Relaxed point defects in Tl2HfO3 (P21/m)

Each is one defect in a periodic cell, named by the atoms that it adds and removes. Nearby atoms may have rearranged, and its site needn't be the most stable one. Unless it was free, the lattice is the bulk crystal's, which may come from another functional.

One interstitial Fe atom (FeHf8O24Tl16, charge +2, atomic moments summing to 3.9 μB), loosely relaxed in r2SCAN+rVV10:
49
Lattice="7.3871 -6.5548 0.307 -7.3871 -6.5548 -0.307 -5.4704 0 -8.958" pbc="T T T"
Tl -7.293 -10.648 -9.011
Tl -7.256 -4.12 -9.017
Tl 0.073 -7.375 -8.687
O -4.731 -0.829 -7.179
O -4.426 -10.679 -7.129
O -4.372 -7.372 -7.139
O -4.429 -4.079 -7.118
O -9.417 -5.916 -7.009
O -1.955 -9.059 -6.856
O -1.95 -5.687 -6.846
O -2.031 -2.283 -6.696
Fe -8.19 -7.372 -6.386
Tl -6.292 -2.549 -6.164
Tl -5.827 -9.018 -6.092
Tl -5.832 -5.722 -6.088
Hf -2.72 -7.373 -5.961
Hf -2.797 -10.661 -5.916
Hf -2.802 -4.087 -5.908
Tl 1.107 -5.641 -5.84
Hf -3.361 -0.824 -5.767
O -3.719 -9.026 -4.849
O -3.719 -5.726 -4.841
O -3.872 -2.499 -4.728
O 3.51 -5.698 -4.429
O -1.707 -0.822 -4.24
O -1.739 -10.67 -4.131
O -1.724 -7.37 -4.141
O -1.739 -4.075 -4.121
Tl -6.817 -7.369 -3.117
Hf -2.661 -12.254 -2.989
Hf -2.669 -8.999 -3.033
Tl 0.577 -7.37 -2.95
Hf -2.667 -5.74 -3.027
Hf -2.657 -2.485 -2.983
Tl 0.556 -10.652 -2.885
Tl 0.564 -4.09 -2.88
O -3.464 -10.634 -2.064
O -3.477 -7.37 -2.087
O -3.461 -4.103 -2.056
O -1.02 -12.283 -1.807
O -1.014 -8.988 -1.847
O 3.927 -7.368 -1.825
O -1.009 -5.761 -1.833
O -1.011 -2.453 -1.799
Tl -5.525 -5.743 -0.284
Tl -1.721 -7.389 -0.187
Tl 1.893 -9.016 -0.018
Tl 1.902 -5.717 -0.007
Tl 1.851 -2.445 0.03

One interstitial Fe atom (FeHf8O24Tl16, charge +4, atomic moments summing to 3.8 μB), loosely relaxed in r2SCAN+rVV10:
49
Lattice="7.3871 -6.5548 0.307 -7.3871 -6.5548 -0.307 -5.4704 0 -8.958" pbc="T T T"
Tl -7.137 -10.659 -8.995
Tl -7.169 -7.391 -8.981
Tl -7.253 -4.147 -8.984
Tl 0.196 -7.364 -8.68
O -4.465 -10.675 -7.188
O -4.476 -7.355 -7.163
O -9.303 -5.647 -7.19
O -4.458 -4.168 -6.96
O -4.467 -0.752 -6.952
O -1.921 -5.824 -6.885
O -2.36 -2.462 -6.927
O -1.932 -9.012 -6.834
Fe -4.524 -2.46 -6.587
Hf -9.974 -7.191 -6.185
Tl -6.04 -9.025 -6.09
Tl -6.042 -5.771 -6
Hf -2.913 -10.63 -5.941
Hf -2.9 -7.398 -5.931
Hf -2.588 -4.279 -5.871
Tl 1.301 -5.727 -5.7
Tl 0.093 -9.104 -5.641
O -3.851 -2.458 -4.877
O -3.641 -12.279 -4.824
O -3.74 -9.017 -4.829
O -3.657 -5.738 -4.825
O -1.611 -10.574 -4.217
O -1.646 -7.414 -4.194
O -1.689 -4.058 -4.114
O -1.68 -0.851 -4.124
Tl -6.844 -7.388 -3.204
Hf -2.507 -9.008 -3.064
Hf -2.616 -12.264 -2.982
Hf -2.641 -5.757 -2.972
Hf -2.68 -2.454 -2.972
Tl 0.526 -4.092 -2.864
Tl 0.753 -10.659 -2.773
Tl 0.668 -7.334 -2.811
O -3.414 -10.601 -2.11
O -3.431 -7.423 -2.101
O -3.471 -4.123 -2.085
O -0.953 -12.27 -1.846
O -0.907 -9.005 -1.828
O 3.937 -7.323 -1.781
O -0.999 -5.751 -1.815
O -1.068 -2.457 -1.825
Tl 2.322 -2.45 -0.552
Tl -5.499 -5.726 -0.323
Tl 1.845 -8.982 0.001
Tl 1.946 -5.715 -0.015

One interstitial Fe atom (FeHf8O24Tl16, atomic moments summing to 2.6 μB), loosely relaxed in r2SCAN+rVV10:
49
Lattice="7.3871 -6.5548 0.307 -7.3871 -6.5548 -0.307 -5.4704 0 -8.958" pbc="T T T"
Tl -7.333 -10.651 -8.989
Tl -7.212 -7.373 -9.002
Tl -7.24 -4.105 -8.979
Tl 0.151 -7.373 -8.676
Fe -5.122 -9.015 -7.422
O -4.467 -10.709 -7.18
O -4.476 -7.305 -7.167
O -9.411 -5.735 -7.176
O -4.42 -4.094 -7.22
O -4.476 -0.834 -7.177
O -2.002 -9.016 -6.874
O -1.999 -5.752 -6.878
O -1.923 -2.446 -6.784
Tl -6.1 -5.77 -6.077
Tl -6.017 -2.492 -6.123
Hf -2.854 -4.131 -5.96
Hf -2.799 -10.643 -5.917
Hf -2.799 -7.378 -5.93
Hf -2.894 -0.793 -5.947
Tl 1.303 -5.659 -5.762
Tl -7.122 -8.841 -5.711
O -3.726 -9.016 -4.854
O -3.79 -12.284 -4.838
O -3.767 -5.736 -4.849
O -3.765 -2.477 -4.849
O -1.742 -10.68 -4.155
O -1.734 -7.364 -4.164
O -1.727 -4.113 -4.177
O -1.773 -0.808 -4.164
Hf -2.674 -5.749 -3.051
Hf -2.593 -2.473 -3.087
Hf -2.693 -12.296 -3.036
Hf -2.728 -9.014 -3.046
Tl -6.693 -7.357 -3.003
Tl 0.465 -10.667 -2.908
Tl 0.504 -7.389 -2.921
Tl 0.66 -4.138 -2.804
O -3.526 -7.367 -2.151
O -3.531 -10.658 -2.129
O -3.47 -4.086 -2.144
O -1.068 -9.017 -1.881
O -0.985 -2.473 -1.856
O -1.064 -12.28 -1.845
O 3.915 -7.417 -1.809
O -1.043 -5.751 -1.843
Tl 2.387 -9.032 -0.404
Tl -5.472 -5.731 -0.308
Tl 1.867 -5.763 -0.031
Tl 1.891 -2.467 -0.006

One interstitial Fe atom (FeHf8O24Tl16, charge -2, atomic moments summing to 2.4 μB), loosely relaxed in r2SCAN+rVV10:
49
Lattice="7.3871 -6.5548 0.307 -7.3871 -6.5548 -0.307 -5.4704 0 -8.958" pbc="T T T"
Tl -7.453 -10.555 -8.985
Tl -7.219 -4.129 -9.026
Tl -7.598 -7.391 -8.857
Tl 0.207 -7.346 -8.69
O -4.232 -7.382 -7.251
O -4.249 -3.923 -7.27
O -4.266 -10.684 -7.184
O -4.443 -0.79 -7.23
O -9.279 -5.775 -7.046
O -1.828 -9.005 -6.866
O -1.848 -5.652 -6.854
Tl -5.657 -9.072 -6.399
O -1.718 -2.322 -6.435
Tl -6.039 -2.633 -6.124
Hf -2.655 -10.627 -5.964
Hf -2.665 -7.31 -6.009
Tl -6.42 -5.823 -6.013
Tl 1.32 -5.773 -5.868
Hf -2.766 -4.076 -5.948
Hf -2.989 -0.758 -5.909
Fe -7.743 -8.176 -5.332
O -3.66 -8.988 -4.949
O -3.672 -5.703 -4.942
O -3.802 -12.251 -4.849
O -3.833 -2.444 -4.834
O -1.674 -7.339 -4.176
O -1.727 -10.681 -4.131
O -1.768 -4.04 -4.097
O -1.835 -0.804 -4.08
Hf -2.669 -8.984 -3.108
Hf -2.705 -5.725 -3.089
Tl 0.513 -3.964 -3.011
Hf -2.814 -2.463 -2.995
Tl -6.591 -7.395 -2.938
Tl 0.483 -10.728 -2.802
Tl 0.477 -7.324 -2.845
Hf 4.607 -5.713 -2.699
O -3.635 -7.37 -2.363
O -3.6 -10.584 -2.223
O -3.626 -4.127 -2.192
O -1.079 -8.983 -1.893
O -1.198 -12.232 -1.795
O 3.765 -7.353 -1.82
O -1.146 -5.75 -1.824
O -1.197 -2.464 -1.797
Tl -5.371 -5.738 -0.38
Tl 2.031 -8.998 -0.111
Tl 2.126 -2.405 -0.114
Tl 1.554 -5.656 0.018

One interstitial Fe atom (FeHf8O24Tl16, charge -1, atomic moments summing to 2.1 μB), loosely relaxed in r2SCAN+rVV10:
49
Lattice="7.3871 -6.5548 0.307 -7.3871 -6.5548 -0.307 -5.4704 0 -8.958" pbc="T T T"
Tl -7.221 -7.408 -8.958
Tl -7.217 -4.096 -8.991
Tl -7.288 -10.644 -8.91
Tl 0.077 -7.362 -8.684
Fe -5.018 -9.006 -7.385
O -4.456 -10.73 -7.165
O -9.395 -5.731 -7.186
O -4.416 -4.109 -7.226
O -4.467 -0.829 -7.192
O -4.484 -7.259 -7.144
O -1.966 -9.007 -6.825
O -1.973 -5.749 -6.842
O -1.929 -2.448 -6.796
Tl -6.03 -2.497 -6.169
Tl -6.119 -5.762 -6.02
Hf -2.853 -4.12 -5.967
Hf -2.878 -0.802 -5.971
Hf -2.782 -10.641 -5.931
Hf -2.8 -7.372 -5.928
Tl 1.323 -5.679 -5.753
Tl -7.019 -8.846 -5.657
O -3.78 -12.275 -4.866
O -3.761 -9.019 -4.869
O -3.769 -5.735 -4.853
O -3.778 -2.476 -4.871
O -1.74 -10.665 -4.166
O -1.744 -7.367 -4.164
O -1.73 -4.114 -4.189
O -1.773 -0.813 -4.2
Hf -2.69 -12.303 -3.064
Hf -2.687 -5.742 -3.057
Hf -2.598 -2.47 -3.117
Hf -2.763 -9.017 -3.05
Tl -6.658 -7.374 -2.949
Tl 0.48 -7.399 -2.888
Tl 0.453 -10.658 -2.842
Tl 0.667 -4.134 -2.75
O -3.566 -10.673 -2.19
O -3.564 -7.362 -2.187
O -3.495 -4.087 -2.18
O -1.075 -12.293 -1.875
O -1.121 -9.017 -1.882
O 3.883 -7.405 -1.886
O -1.025 -2.47 -1.856
O -1.069 -5.754 -1.848
Tl 2.458 -9.012 -0.387
Tl -5.517 -5.71 -0.336
Tl 1.873 -5.789 -0.035
Tl 1.913 -2.49 -0.009

One interstitial Fe atom (FeHf8O24Tl16, charge +1, atomic moments summing to 3.1 μB), loosely relaxed in r2SCAN+rVV10:
49
Lattice="7.3871 -6.5548 0.307 -7.3871 -6.5548 -0.307 -5.4704 0 -8.958" pbc="T T T"
Tl -7.361 -10.663 -9.007
Tl -7.234 -4.128 -8.988
Tl 0.154 -7.38 -8.679
Fe -5.047 -8.991 -7.466
O -4.51 -10.708 -7.157
O -9.431 -5.731 -7.189
O -4.478 -4.109 -7.176
O -4.501 -0.823 -7.173
O -4.482 -7.29 -7.144
O -1.994 -9.023 -6.871
O -2.021 -5.748 -6.893
O -1.949 -2.453 -6.811
Tl -6.038 -2.469 -6.088
Tl -6.044 -5.757 -6.042
Hf -2.877 -4.133 -5.955
Hf -2.904 -0.789 -5.952
Hf -2.812 -10.639 -5.917
Hf -2.787 -7.391 -5.924
Tl -7.183 -8.948 -5.769
Tl 1.32 -5.698 -5.752
O -3.733 -9.009 -4.854
O -3.789 -12.296 -4.838
O -3.754 -5.731 -4.838
O -3.76 -2.47 -4.846
O -1.751 -10.68 -4.158
O -1.727 -7.36 -4.163
O -1.692 -4.095 -4.204
O -1.729 -0.808 -4.192
Hf -2.736 -9.013 -3.051
Hf -2.575 -2.463 -3.1
Hf -2.693 -12.29 -3.043
Tl -6.732 -7.324 -3.011
Hf -2.655 -5.745 -3.049
Tl 0.457 -10.651 -2.883
Tl 0.503 -7.405 -2.911
Tl 0.667 -4.138 -2.767
O -3.443 -4.075 -2.153
O -3.534 -10.661 -2.132
O -3.509 -7.354 -2.138
O -1.076 -9.019 -1.887
O -0.97 -2.463 -1.856
O -1.074 -12.284 -1.832
O 3.921 -7.419 -1.825
O -1.018 -5.741 -1.845
Tl 2.449 -9.046 -0.436
Tl -5.492 -5.714 -0.292
Tl -1.754 -7.402 -0.082
Tl 1.857 -5.743 0.005
Tl 1.904 -2.449 0.026

One interstitial Fe atom (FeHf8O24Tl16, charge +3, atomic moments summing to 4.7 μB), loosely relaxed in r2SCAN+rVV10:
49
Lattice="7.3871 -6.5548 0.307 -7.3871 -6.5548 -0.307 -5.4704 0 -8.958" pbc="T T T"
Tl -7.159 -10.656 -9.009
Tl -7.184 -7.383 -8.992
Tl -7.243 -4.139 -8.981
Tl 0.246 -7.364 -8.697
O -4.513 -10.701 -7.201
O -4.526 -7.348 -7.198
O -9.346 -5.678 -7.222
O -4.358 -3.975 -7.039
O -4.345 -0.94 -7.05
O -2.01 -9.011 -6.853
O -1.971 -5.801 -6.916
O -1.857 -2.465 -6.818
Hf -9.948 -7.313 -6.245
Fe -4.964 -2.456 -6.228
Tl -6.109 -9.024 -6.098
Tl -6.016 -5.689 -6.051
Hf -2.961 -10.683 -5.954
Hf -2.974 -7.349 -5.951
Hf -2.57 -4.163 -5.934
Tl 1.353 -5.786 -5.743
Tl -0.175 -9.008 -5.502
O -3.655 -12.313 -4.842
O -3.777 -9.019 -4.844
O -3.672 -5.714 -4.842
O -3.727 -2.454 -4.832
O -1.638 -10.554 -4.25
O -1.658 -7.456 -4.244
O -1.661 -4.073 -4.131
O -1.65 -0.843 -4.134
Tl -6.773 -7.388 -3.21
Hf -2.601 -12.301 -3.022
Hf -2.621 -9.012 -3.047
Hf -2.621 -5.724 -3.015
Hf -2.601 -2.455 -2.979
Tl 0.592 -4.083 -2.869
Tl 0.716 -10.668 -2.76
Tl 0.65 -7.333 -2.75
O -3.429 -10.654 -2.148
O -3.435 -7.374 -2.138
O -3.43 -4.109 -2.089
O -0.944 -12.273 -1.871
O -0.971 -9.006 -1.861
O -0.98 -5.738 -1.851
O 3.973 -7.346 -1.78
O -0.985 -2.456 -1.811
Tl -5.484 -5.749 -0.331
Tl 2.271 -2.462 -0.238
Tl 1.867 -9.002 0.003
Tl 1.995 -5.723 -0.041

One interstitial Fe atom (FeHf8O24Tl16, charge +3, atomic moments summing to 4.7 μB), loosely relaxed in HSE06:
49
Lattice="7.3871 -6.5548 0.307 -7.3871 -6.5548 -0.307 -5.4704 0 -8.958" pbc="T T T"
Tl -7.195 -7.393 -9.015
Tl -7.234 -4.142 -9.012
O -4.513 -10.704 -7.191
O -4.521 -7.348 -7.19
O -9.368 -5.682 -7.212
O -4.368 -3.97 -7.018
O -4.356 -0.948 -7.032
O -1.991 -5.793 -6.906
O -2.009 -9.012 -6.829
O -1.867 -2.463 -6.807
Hf -9.967 -7.317 -6.24
Fe -4.968 -2.455 -6.201
Tl -6.103 -9.022 -6.113
Tl -6.011 -5.686 -6.065
Hf -2.973 -10.689 -5.935
Hf -2.982 -7.343 -5.934
Hf -2.587 -4.156 -5.93
Tl 1.35 -5.797 -5.757
Tl -0.202 -9.009 -5.506
O -3.653 -12.314 -4.833
O -3.781 -9.019 -4.841
O -3.665 -5.714 -4.835
O -3.725 -2.454 -4.817
O -1.635 -10.546 -4.259
O -1.654 -7.462 -4.253
O -1.665 -4.073 -4.137
O -1.654 -0.84 -4.141
Tl -6.779 -7.382 -3.224
Hf -2.609 -9.012 -3.058
Hf -2.59 -12.3 -3.028
Hf -2.607 -5.726 -3.022
Hf -2.592 -2.454 -2.984
Tl 0.585 -4.088 -2.885
Tl 0.713 -10.656 -2.761
Tl 0.644 -7.343 -2.758
O -3.414 -10.654 -2.155
O -3.42 -7.374 -2.147
O -3.409 -4.111 -2.096
O -0.937 -12.267 -1.881
O -0.973 -9.003 -1.861
O -0.971 -5.744 -1.86
O 3.994 -7.345 -1.786
O -0.975 -2.457 -1.821
Tl -5.478 -5.744 -0.306
Tl 2.263 -2.458 -0.211
Tl -1.69 -10.66 -0.076
Tl 1.868 -8.999 0.027
Tl 2.007 -5.723 -0.022
Tl 5.728 -7.369 0.232

One interstitial Fe atom (FeHf8O24Tl16, charge +2, atomic moments summing to 3.9 μB), loosely relaxed in HSE06:
49
Lattice="7.3871 -6.5548 0.307 -7.3871 -6.5548 -0.307 -5.4704 0 -8.958" pbc="T T T"
Tl 0.067 -7.381 -8.721
O -4.427 -10.655 -7.115
O -4.357 -7.37 -7.133
O -4.429 -4.102 -7.104
O -4.744 -0.828 -7.145
O -9.442 -5.913 -6.995
O -1.957 -9.061 -6.843
O -1.954 -5.685 -6.837
O -2.055 -2.284 -6.684
Fe -8.156 -7.374 -6.388
Tl -6.301 -2.562 -6.191
Tl -5.794 -9.012 -6.093
Tl -5.801 -5.734 -6.092
Hf -2.713 -7.373 -5.955
Hf -2.801 -10.666 -5.907
Tl 1.094 -5.63 -5.864
Hf -2.806 -4.081 -5.899
Hf -3.353 -0.822 -5.759
O -3.724 -9.019 -4.845
O -3.724 -5.734 -4.838
O -3.871 -2.5 -4.726
O 3.508 -5.696 -4.426
O -1.725 -0.818 -4.232
O -1.745 -10.664 -4.132
O -1.727 -7.368 -4.145
O -1.745 -4.08 -4.123
Tl -6.821 -7.367 -3.118
Hf -2.656 -12.26 -3.003
Hf -2.667 -9 -3.037
Tl 0.573 -7.367 -2.964
Hf -2.668 -5.741 -3.03
Hf -2.653 -2.481 -2.996
Tl 0.546 -10.656 -2.892
Tl 0.552 -4.086 -2.886
O -3.452 -10.634 -2.073
O -3.466 -7.373 -2.092
O -3.452 -4.105 -2.066
O -1.016 -8.977 -1.851
O -1.022 -12.283 -1.819
O 3.933 -7.369 -1.823
O -1.016 -5.77 -1.832
O -1.014 -2.453 -1.808
Tl -1.724 -7.396 -0.209
Tl -5.527 -5.751 -0.246
Tl -1.834 -10.654 -0.076
Tl -1.799 -4.122 -0.079
Tl 1.913 -9.015 -0.002
Tl 1.924 -5.707 0.006
Tl 1.854 -2.433 0.068

One interstitial Fe atom (FeHf8O24Tl16, charge +1, atomic moments summing to 3.2 μB), loosely relaxed in HSE06:
49
Lattice="7.3871 -6.5548 0.307 -7.3871 -6.5548 -0.307 -5.4704 0 -8.958" pbc="T T T"
Tl -7.427 -10.661 -9.029
Tl -7.226 -4.127 -9
Tl 0.188 -7.384 -8.694
Fe -5.017 -8.989 -7.453
O -4.49 -10.736 -7.15
O -9.435 -5.738 -7.184
O -4.484 -4.105 -7.165
O -4.498 -0.833 -7.162
O -4.46 -7.261 -7.141
O -2.006 -9.02 -6.884
O -2.027 -5.737 -6.888
O -1.951 -2.452 -6.785
Tl -6.031 -2.47 -6.073
Tl -6.031 -5.774 -6.035
Hf -2.806 -10.639 -5.923
Hf -2.778 -7.388 -5.931
Hf -2.891 -4.136 -5.944
Hf -2.913 -0.786 -5.939
Tl -7.238 -8.961 -5.771
Tl 1.338 -5.69 -5.755
O -3.721 -9.009 -4.868
O -3.778 -12.296 -4.835
O -3.749 -5.734 -4.837
O -3.753 -2.469 -4.837
O -1.75 -10.683 -4.161
O -1.728 -7.353 -4.166
O -1.698 -4.095 -4.205
O -1.728 -0.81 -4.193
Hf -2.727 -9.014 -3.07
Hf -2.659 -5.743 -3.056
Hf -2.548 -2.464 -3.11
Hf -2.692 -12.294 -3.049
Tl -6.722 -7.322 -2.996
Tl 0.436 -10.656 -2.878
Tl 0.479 -7.393 -2.908
Tl 0.681 -4.132 -2.75
O -3.528 -10.661 -2.156
O -3.507 -7.359 -2.163
O -3.438 -4.06 -2.155
O -1.082 -9.016 -1.888
O -0.96 -2.462 -1.857
O -1.084 -12.283 -1.834
O 3.932 -7.435 -1.822
O -1.033 -5.737 -1.846
Tl 2.47 -9.047 -0.493
Tl -5.49 -5.714 -0.264
Tl -1.811 -7.405 -0.101
Tl 1.836 -5.742 0.034
Tl 1.913 -2.447 0.06

One interstitial Fe atom (FeHf8O24Tl16, atomic moments summing to 2.8 μB), relaxed in HSE06:
49
Lattice="7.3871 -6.5548 0.307 -7.3871 -6.5548 -0.307 -5.4704 0 -8.958" pbc="T T T"
Tl -7.415 -10.658 -8.998
Tl -7.197 -4.097 -8.98
Tl 0.184 -7.358 -8.677
Fe -5.06 -8.998 -7.42
O -4.473 -10.733 -7.153
O -4.465 -7.26 -7.165
O -9.421 -5.741 -7.169
O -4.392 -4.062 -7.24
O -4.475 -0.843 -7.17
O -2.02 -9.013 -6.882
O -1.998 -5.739 -6.853
O -1.905 -2.438 -6.744
Tl -6.147 -5.789 -6.074
Tl -6.017 -2.522 -6.099
Hf -2.862 -4.124 -5.95
Hf -2.798 -10.638 -5.923
Hf -2.802 -7.374 -5.934
Hf -2.907 -0.799 -5.937
Tl 1.311 -5.667 -5.763
Tl -7.154 -8.844 -5.715
O -3.721 -9.018 -4.864
O -3.761 -5.732 -4.852
O -3.774 -12.29 -4.835
O -3.761 -2.477 -4.84
O -1.742 -10.686 -4.16
O -1.744 -7.355 -4.163
O -1.73 -4.121 -4.172
O -1.757 -0.819 -4.174
Hf -2.722 -9.019 -3.063
Hf -2.681 -5.74 -3.055
Hf -2.55 -2.479 -3.104
Hf -2.683 -12.312 -3.043
Tl -6.639 -7.349 -2.981
Tl 0.438 -10.68 -2.898
Tl 0.46 -7.377 -2.921
Tl 0.693 -4.123 -2.776
O -3.522 -10.668 -2.162
O -3.522 -7.372 -2.17
O -3.476 -4.061 -2.154
O -1.067 -12.287 -1.853
O -1.078 -9.02 -1.893
O -0.97 -2.477 -1.851
O 3.923 -7.445 -1.817
O -1.073 -5.754 -1.828
Tl 2.426 -9.03 -0.5
Tl -5.48 -5.713 -0.268
Tl -1.824 -7.392 -0.086
Tl 1.847 -5.769 0.002
Tl 1.889 -2.457 0.019

One interstitial Fe atom (FeHf8O24Tl16, charge -2, atomic moments summing to 2.5 μB), loosely relaxed in HSE06:
49
Lattice="7.3871 -6.5548 0.307 -7.3871 -6.5548 -0.307 -5.4704 0 -8.958" pbc="T T T"
Tl -7.464 -10.57 -9.02
Tl -7.651 -7.377 -8.795
Tl 0.268 -7.348 -8.71
O -4.186 -7.391 -7.283
O -4.268 -3.94 -7.275
O -4.266 -10.691 -7.191
O -4.402 -0.765 -7.217
O -9.255 -5.767 -6.992
O -1.806 -9.012 -6.838
O -1.857 -5.645 -6.848
Tl -5.624 -9.024 -6.506
O -1.741 -2.342 -6.459
Tl -6.037 -2.599 -6.113
Hf -2.669 -10.622 -5.956
Hf -2.644 -7.315 -6.012
Tl -6.341 -5.783 -5.966
Hf -2.781 -4.073 -5.95
Hf -2.953 -0.762 -5.89
Tl 1.37 -5.778 -5.845
Fe -7.704 -8.215 -5.315
O -3.663 -8.979 -4.96
O -3.683 -5.712 -4.955
O -3.8 -12.254 -4.838
O -3.828 -2.442 -4.838
O -1.692 -7.334 -4.174
O -1.754 -10.68 -4.124
O -1.781 -4.037 -4.11
O -1.851 -0.812 -4.058
Hf -2.696 -8.99 -3.116
Hf -2.732 -5.722 -3.098
Tl 0.508 -3.941 -3.05
Hf -2.809 -2.463 -3.003
Tl -6.541 -7.384 -2.915
Tl 0.445 -10.717 -2.811
Tl 0.417 -7.311 -2.8
Hf 4.589 -5.717 -2.694
O -3.681 -7.371 -2.409
O -3.611 -10.583 -2.214
O -3.653 -4.127 -2.233
O -1.105 -8.991 -1.911
O -1.216 -12.223 -1.796
O 3.76 -7.36 -1.82
O -1.185 -5.749 -1.833
O -1.229 -2.499 -1.756
Tl -5.338 -5.753 -0.365
Tl 2.125 -9.01 -0.131
Tl -1.756 -4.161 -0.083
Tl 2.112 -2.402 -0.075
Tl 1.547 -5.661 0.01

One interstitial Fe atom (FeHf8O24Tl16, charge -1, atomic moments summing to 2.3 μB), loosely relaxed in HSE06:
49
Lattice="7.3871 -6.5548 0.307 -7.3871 -6.5548 -0.307 -5.4704 0 -8.958" pbc="T T T"
Tl -7.314 -7.383 -8.993
Tl -7.187 -4.07 -9.001
Tl -7.326 -10.675 -8.944
Tl 0.059 -7.374 -8.679
Fe -4.988 -9.004 -7.372
O -9.399 -5.726 -7.185
O -4.399 -4.101 -7.234
O -4.45 -0.832 -7.194
O -4.46 -10.743 -7.123
O -4.465 -7.251 -7.142
O -1.972 -9.007 -6.799
O -1.974 -5.748 -6.832
O -1.915 -2.447 -6.789
Tl -6.017 -2.51 -6.159
Tl -6.114 -5.758 -6.025
Hf -2.85 -4.119 -5.971
Hf -2.872 -0.799 -5.975
Hf -2.779 -10.646 -5.918
Hf -2.798 -7.368 -5.917
Tl 1.341 -5.709 -5.76
Tl -7.076 -8.831 -5.662
O -3.764 -12.29 -4.864
O -3.765 -9.018 -4.869
O -3.767 -5.727 -4.856
O -3.759 -2.476 -4.884
O -1.746 -10.663 -4.157
O -1.756 -7.364 -4.154
O -1.728 -4.119 -4.195
O -1.751 -0.817 -4.215
Hf -2.689 -12.31 -3.069
Hf -2.763 -9.019 -3.056
Hf -2.699 -5.738 -3.059
Hf -2.572 -2.471 -3.141
Tl -6.652 -7.369 -2.932
Tl 0.454 -7.402 -2.884
Tl 0.453 -10.647 -2.812
Tl 0.671 -4.135 -2.75
O -3.555 -10.679 -2.195
O -3.565 -7.363 -2.195
O -3.496 -4.066 -2.202
O -1.08 -12.306 -1.883
O -1.141 -9.011 -1.863
O 3.875 -7.423 -1.932
O -1.018 -2.473 -1.864
O -1.092 -5.748 -1.842
Tl 2.564 -9.022 -0.396
Tl -5.566 -5.685 -0.313
Tl 1.851 -5.799 -0.022
Tl 1.921 -2.478 0.009
